Relaxed structures from a DFT study of CF3I adsorbed on bare Cu(111)

They can include metastable forms and reference structures, such as a clean host or a free molecule. Learned potentials proposed many of the starting structures, and made any amorphous part.

A slab (CCu64F3I), relaxed in r2SCAN+rVV10 with the first 32 atoms held:
69
Lattice="10.07 0 0 -5.035 8.7209 0 0 0 23" pbc="T T F"
Cu 0 1.454 5
Cu 2.518 1.454 5
Cu 5.035 1.454 5
Cu 7.553 1.454 5
Cu -1.259 3.634 5
Cu 1.259 3.634 5
Cu 3.776 3.634 5
Cu 6.294 3.634 5
Cu -2.518 5.814 5
Cu 0 5.814 5
Cu 2.518 5.814 5
Cu 5.035 5.814 5
Cu -3.776 7.994 5
Cu -1.259 7.994 5
Cu 1.259 7.994 5
Cu 3.776 7.994 5
Cu 1.259 0.727 7.056
Cu 3.776 0.727 7.056
Cu 6.294 0.727 7.056
Cu 8.811 0.727 7.056
Cu 0 2.907 7.056
Cu 2.518 2.907 7.056
Cu 5.035 2.907 7.056
Cu 7.553 2.907 7.056
Cu -1.259 5.087 7.056
Cu 1.259 5.087 7.056
Cu 3.776 5.087 7.056
Cu 6.294 5.087 7.056
Cu -2.518 7.267 7.056
Cu 0 7.267 7.056
Cu 2.518 7.267 7.056
Cu 5.035 7.267 7.056
Cu 2.49 0.017 9.111
Cu 5 0.018 9.102
Cu 7.505 0.017 9.113
Cu 10.034 0.023 9.09
Cu 1.217 2.201 9.091
Cu 3.739 2.201 9.093
Cu 6.26 2.201 9.094
Cu 8.777 2.203 9.092
Cu -0.039 4.379 9.09
Cu 2.479 4.38 9.094
Cu 5 4.383 9.1
Cu 7.518 4.38 9.097
Cu -1.292 6.57 9.106
Cu 1.218 6.567 9.104
Cu 3.74 6.563 9.098
Cu 6.259 6.563 9.098
Cu -0.048 1.482 11.128
Cu 2.462 1.494 11.119
Cu 4.99 1.514 11.103
Cu 7.512 1.493 11.123
Cu -1.307 3.653 11.133
Cu 1.212 3.656 11.126
Cu 3.728 3.666 11.131
Cu 6.249 3.667 11.132
Cu -2.571 5.832 11.124
Cu -0.052 5.804 11.118
Cu 2.485 5.827 11.117
Cu 4.991 5.841 11.131
Cu -3.836 8.024 11.128
Cu 3.742 8.022 11.125
Cu -1.33 8.03 11.158
Cu 1.238 8.032 11.16
I -0.024 7.568 13.472
F 4.644 1.722 14.377
F 6.7 1.095 14.624
C 5.433 0.729 14.768
F 5.195 0.454 16.046

A slab (CCu64F3I), relaxed in r2SCAN+rVV10 with the first 32 atoms held:
69
Lattice="10.07 0 0 -5.035 8.7209 0 0 0 23" pbc="T T F"
Cu 0 1.454 5
Cu 2.518 1.454 5
Cu 5.035 1.454 5
Cu 7.553 1.454 5
Cu -1.259 3.634 5
Cu 1.259 3.634 5
Cu 3.776 3.634 5
Cu 6.294 3.634 5
Cu -2.518 5.814 5
Cu 0 5.814 5
Cu 2.518 5.814 5
Cu 5.035 5.814 5
Cu -3.776 7.994 5
Cu -1.259 7.994 5
Cu 1.259 7.994 5
Cu 3.776 7.994 5
Cu 1.259 0.727 7.056
Cu 3.776 0.727 7.056
Cu 6.294 0.727 7.056
Cu 8.811 0.727 7.056
Cu 0 2.907 7.056
Cu 2.518 2.907 7.056
Cu 5.035 2.907 7.056
Cu 7.553 2.907 7.056
Cu -1.259 5.087 7.056
Cu 1.259 5.087 7.056
Cu 3.776 5.087 7.056
Cu 6.294 5.087 7.056
Cu -2.518 7.267 7.056
Cu 0 7.267 7.056
Cu 2.518 7.267 7.056
Cu 5.035 7.267 7.056
Cu 2.489 0.015 9.11
Cu 4.992 0.017 9.107
Cu 7.517 0.023 9.09
Cu 10.033 0.024 9.091
Cu 1.221 2.2 9.09
Cu 3.74 2.201 9.096
Cu 6.259 2.203 9.097
Cu 8.774 2.202 9.094
Cu -0.038 4.391 9.108
Cu 2.482 4.38 9.097
Cu 4.999 4.38 9.101
Cu 7.515 4.378 9.092
Cu -1.295 6.562 9.104
Cu 1.214 6.56 9.106
Cu 3.741 6.564 9.094
Cu 6.26 6.562 9.093
Cu -0.048 1.482 11.125
Cu 2.466 1.492 11.125
Cu 4.991 1.492 11.125
Cu 7.507 1.483 11.13
Cu -1.313 3.65 11.123
Cu 1.22 3.651 11.126
Cu 3.73 3.66 11.133
Cu 6.24 3.654 11.135
Cu -2.597 5.816 11.117
Cu 2.485 5.837 11.121
Cu 4.982 5.84 11.13
Cu -3.843 8.023 11.115
Cu 1.236 8.037 11.107
Cu 3.732 8.023 11.127
Cu -0.03 5.824 11.158
Cu -1.307 8.044 11.159
I -1.09 6.735 13.476
F 1.547 7.927 14.385
F 4.966 0.621 14.649
C 0.288 8.07 14.781
F 0.182 7.711 16.056

A slab (CCu64F3I), relaxed in r2SCAN+rVV10 with the first 32 atoms held:
69
Lattice="10.07 0 0 -5.035 8.7209 0 0 0 23" pbc="T T F"
Cu 0 1.454 5
Cu 2.518 1.454 5
Cu 5.035 1.454 5
Cu 7.553 1.454 5
Cu -1.259 3.634 5
Cu 1.259 3.634 5
Cu 3.776 3.634 5
Cu 6.294 3.634 5
Cu -2.518 5.814 5
Cu 0 5.814 5
Cu 2.518 5.814 5
Cu 5.035 5.814 5
Cu -3.776 7.994 5
Cu -1.259 7.994 5
Cu 1.259 7.994 5
Cu 3.776 7.994 5
Cu 1.259 0.727 7.056
Cu 3.776 0.727 7.056
Cu 6.294 0.727 7.056
Cu 8.811 0.727 7.056
Cu 0 2.907 7.056
Cu 2.518 2.907 7.056
Cu 5.035 2.907 7.056
Cu 7.553 2.907 7.056
Cu -1.259 5.087 7.056
Cu 1.259 5.087 7.056
Cu 3.776 5.087 7.056
Cu 6.294 5.087 7.056
Cu -2.518 7.267 7.056
Cu 0 7.267 7.056
Cu 2.518 7.267 7.056
Cu 5.035 7.267 7.056
Cu 2.477 0.019 9.091
Cu 4.999 0.019 9.094
Cu 7.519 0.02 9.094
Cu 10.036 0.022 9.092
Cu 1.221 2.198 9.091
Cu 3.738 2.199 9.094
Cu 6.259 2.202 9.1
Cu 8.777 2.199 9.097
Cu -0.033 4.389 9.105
Cu 2.477 4.386 9.103
Cu 4.999 4.383 9.097
Cu 7.519 4.382 9.098
Cu -1.286 6.558 9.11
Cu 1.224 6.558 9.103
Cu 3.728 6.557 9.113
Cu 6.258 6.564 9.091
Cu -0.048 1.472 11.134
Cu 2.472 1.475 11.125
Cu 4.988 1.484 11.132
Cu 7.51 1.487 11.132
Cu 1.205 3.624 11.118
Cu 3.747 3.645 11.114
Cu -1.31 3.653 11.127
Cu 6.252 3.661 11.131
Cu -2.576 5.843 11.129
Cu 5.001 5.841 11.126
Cu -3.824 8.022 11.128
Cu -1.313 8.033 11.118
Cu 3.736 8.033 11.123
Cu 1.215 8.054 11.105
Cu -0.071 5.848 11.156
Cu 2.498 5.851 11.16
I 1.264 5.369 13.473
F 1.285 8.267 14.383
F 3.242 7.372 14.612
C 1.938 7.177 14.768
F 1.678 6.936 16.049

A slab (CCu64F3I), relaxed in r2SCAN+rVV10 with the first 32 atoms held:
69
Lattice="10.07 0 0 -5.035 8.7209 0 0 0 23" pbc="T T F"
Cu 0 1.454 5
Cu 2.518 1.454 5
Cu 5.035 1.454 5
Cu 7.553 1.454 5
Cu -1.259 3.634 5
Cu 1.259 3.634 5
Cu 3.776 3.634 5
Cu 6.294 3.634 5
Cu -2.518 5.814 5
Cu 0 5.814 5
Cu 2.518 5.814 5
Cu 5.035 5.814 5
Cu -3.776 7.994 5
Cu -1.259 7.994 5
Cu 1.259 7.994 5
Cu 3.776 7.994 5
Cu 1.259 0.727 7.056
Cu 3.776 0.727 7.056
Cu 6.294 0.727 7.056
Cu 8.811 0.727 7.056
Cu 0 2.907 7.056
Cu 2.518 2.907 7.056
Cu 5.035 2.907 7.056
Cu 7.553 2.907 7.056
Cu -1.259 5.087 7.056
Cu 1.259 5.087 7.056
Cu 3.776 5.087 7.056
Cu 6.294 5.087 7.056
Cu -2.518 7.267 7.056
Cu 0 7.267 7.056
Cu 2.518 7.267 7.056
Cu 5.035 7.267 7.056
Cu 2.482 0.022 9.09
Cu 5 0.02 9.106
Cu 7.508 0.018 9.106
Cu 10.035 0.023 9.096
Cu 1.223 2.202 9.093
Cu 3.747 2.195 9.11
Cu 6.25 2.196 9.107
Cu 8.776 2.203 9.091
Cu -0.037 4.38 9.092
Cu 2.48 4.38 9.09
Cu 4.998 4.381 9.095
Cu 7.518 4.382 9.096
Cu -1.296 6.56 9.094
Cu 1.22 6.572 9.11
Cu 3.741 6.56 9.098
Cu 6.258 6.561 9.101
Cu -0.044 1.481 11.13
Cu 2.455 1.48 11.122
Cu 7.53 1.497 11.105
Cu -1.303 3.663 11.13
Cu 1.212 3.66 11.125
Cu 3.726 3.671 11.125
Cu 6.249 3.673 11.122
Cu -2.572 5.835 11.133
Cu -0.055 5.824 11.116
Cu 2.48 5.83 11.125
Cu 4.99 5.84 11.134
Cu -3.83 8.02 11.133
Cu -1.341 8.001 11.118
Cu 3.744 8.017 11.124
Cu 4.986 1.504 11.16
Cu 1.231 8.005 11.161
I 5.248 0.132 13.48
F 7.257 2.193 14.445
F 8.05 0.189 14.635
C 6.972 0.946 14.8
F 6.606 0.923 16.077

A slab (CCu64F3I), relaxed in rev-vdW-DF2 with the first 32 atoms held:
69
Lattice="10.204 0 0 -5.102 8.8369 0 0 0 23.3059" pbc="T T F"
Cu 0 1.473 5.066
Cu 2.551 1.473 5.066
Cu 5.102 1.473 5.066
Cu 7.653 1.473 5.066
Cu -1.276 3.682 5.066
Cu 1.276 3.682 5.066
Cu 3.826 3.682 5.066
Cu 6.378 3.682 5.066
Cu -2.551 5.891 5.066
Cu 0 5.891 5.066
Cu 2.551 5.891 5.066
Cu 5.102 5.891 5.066
Cu -3.826 8.1 5.066
Cu -1.276 8.1 5.066
Cu 1.276 8.1 5.066
Cu 3.826 8.1 5.066
Cu 1.276 0.737 7.15
Cu 3.826 0.737 7.15
Cu 6.378 0.737 7.15
Cu 8.928 0.737 7.15
Cu 0 2.946 7.15
Cu 2.551 2.946 7.15
Cu 5.102 2.946 7.15
Cu 7.653 2.946 7.15
Cu -1.276 5.155 7.15
Cu 1.276 5.155 7.15
Cu 3.826 5.155 7.15
Cu 6.378 5.155 7.15
Cu -2.551 7.364 7.15
Cu 0 7.364 7.15
Cu 2.552 7.364 7.15
Cu 5.102 7.364 7.15
Cu 2.526 0.016 9.228
Cu 5.07 0.016 9.22
Cu 7.609 0.016 9.23
Cu 10.171 0.022 9.209
Cu 1.238 2.228 9.21
Cu 3.792 2.229 9.211
Cu 6.347 2.228 9.212
Cu 8.898 2.23 9.21
Cu -0.035 4.434 9.208
Cu 2.515 4.436 9.212
Cu 5.07 4.439 9.218
Cu 7.621 4.436 9.216
Cu 3.793 6.649 9.216
Cu 6.346 6.648 9.217
Cu -1.305 6.655 9.223
Cu 1.238 6.653 9.222
Cu 5.063 1.531 11.249
Cu -0.042 1.498 11.276
Cu 2.503 1.509 11.267
Cu 7.617 1.509 11.27
Cu -1.318 3.698 11.281
Cu 1.235 3.701 11.274
Cu 3.784 3.711 11.28
Cu 6.339 3.713 11.281
Cu -2.598 5.908 11.272
Cu -0.046 5.879 11.263
Cu 2.523 5.902 11.264
Cu 5.064 5.916 11.28
Cu -3.88 8.127 11.276
Cu -1.342 8.132 11.297
Cu 1.261 8.137 11.303
Cu 3.798 8.125 11.273
I -0.007 7.656 13.661
F 4.719 1.649 14.784
F 6.782 0.983 15.039
C 5.498 0.612 15.121
F 5.222 0.243 16.381

A slab (CCu64F3I), relaxed in vdW-DF2 with the first 32 atoms held:
69
Lattice="10.6168 0 0 -5.3084 9.1944 0 0 0 24.2489" pbc="T T F"
Cu 0 1.533 5.271
Cu 2.655 1.533 5.271
Cu 5.308 1.533 5.271
Cu 7.963 1.533 5.271
Cu -1.327 3.831 5.271
Cu 1.327 3.831 5.271
Cu 3.981 3.831 5.271
Cu 6.636 3.831 5.271
Cu -2.655 6.13 5.271
Cu 0 6.13 5.271
Cu 2.655 6.13 5.271
Cu 5.308 6.13 5.271
Cu -3.981 8.428 5.271
Cu -1.327 8.428 5.271
Cu 1.327 8.428 5.271
Cu 3.981 8.428 5.271
Cu 1.327 0.766 7.439
Cu 3.981 0.766 7.439
Cu 6.636 0.766 7.439
Cu 9.289 0.766 7.439
Cu 0 3.065 7.439
Cu 2.655 3.065 7.439
Cu 5.308 3.065 7.439
Cu 7.963 3.065 7.439
Cu -1.327 5.363 7.439
Cu 1.327 5.363 7.439
Cu 3.981 5.363 7.439
Cu 6.636 5.363 7.439
Cu -2.655 7.662 7.439
Cu 0 7.662 7.439
Cu 2.655 7.662 7.439
Cu 5.308 7.662 7.439
Cu 2.633 0.013 9.59
Cu 5.285 0.013 9.589
Cu 7.937 0.013 9.591
Cu 10.593 0.015 9.585
Cu 1.302 2.312 9.585
Cu 3.957 2.312 9.587
Cu 6.613 2.312 9.587
Cu 9.267 2.312 9.585
Cu -0.024 4.612 9.59
Cu 2.63 4.61 9.587
Cu 5.285 4.611 9.588
Cu 7.94 4.61 9.587
Cu -1.35 6.91 9.589
Cu 1.303 6.91 9.588
Cu 3.958 6.91 9.587
Cu 6.612 6.91 9.587
Cu -0.024 1.546 11.741
Cu 2.628 1.55 11.737
Cu 7.941 1.549 11.739
Cu 5.284 1.555 11.731
Cu -1.353 3.841 11.739
Cu 1.304 3.842 11.738
Cu 3.958 3.845 11.742
Cu 6.612 3.845 11.743
Cu -2.685 6.139 11.732
Cu -0.023 6.135 11.741
Cu 2.637 6.139 11.732
Cu 5.285 6.143 11.742
Cu -4.01 8.443 11.738
Cu -1.36 8.446 11.743
Cu 1.312 8.445 11.743
Cu 3.961 8.443 11.738
I -0.084 7.726 14.735
C -0.105 7.774 17.028
F -0.65 6.63 17.523
F 1.16 7.893 17.511
F -0.838 8.829 17.474

The free adsorbate (CF3I), relaxed in rev-vdW-DF2:
5
CF3I
C 0.047 0.126 0.072
F 0.055 1.168 -0.774
F -0.772 0.415 1.094
F 1.288 -0.039 0.554
I -0.617 -1.671 -0.946

The free adsorbate (CF3I), relaxed in vdW-DF2:
5
CF3I
C 0.047 0.127 0.072
F 0.057 1.186 -0.781
F -0.78 0.424 1.109
F 1.304 -0.036 0.563
I -0.628 -1.701 -0.963
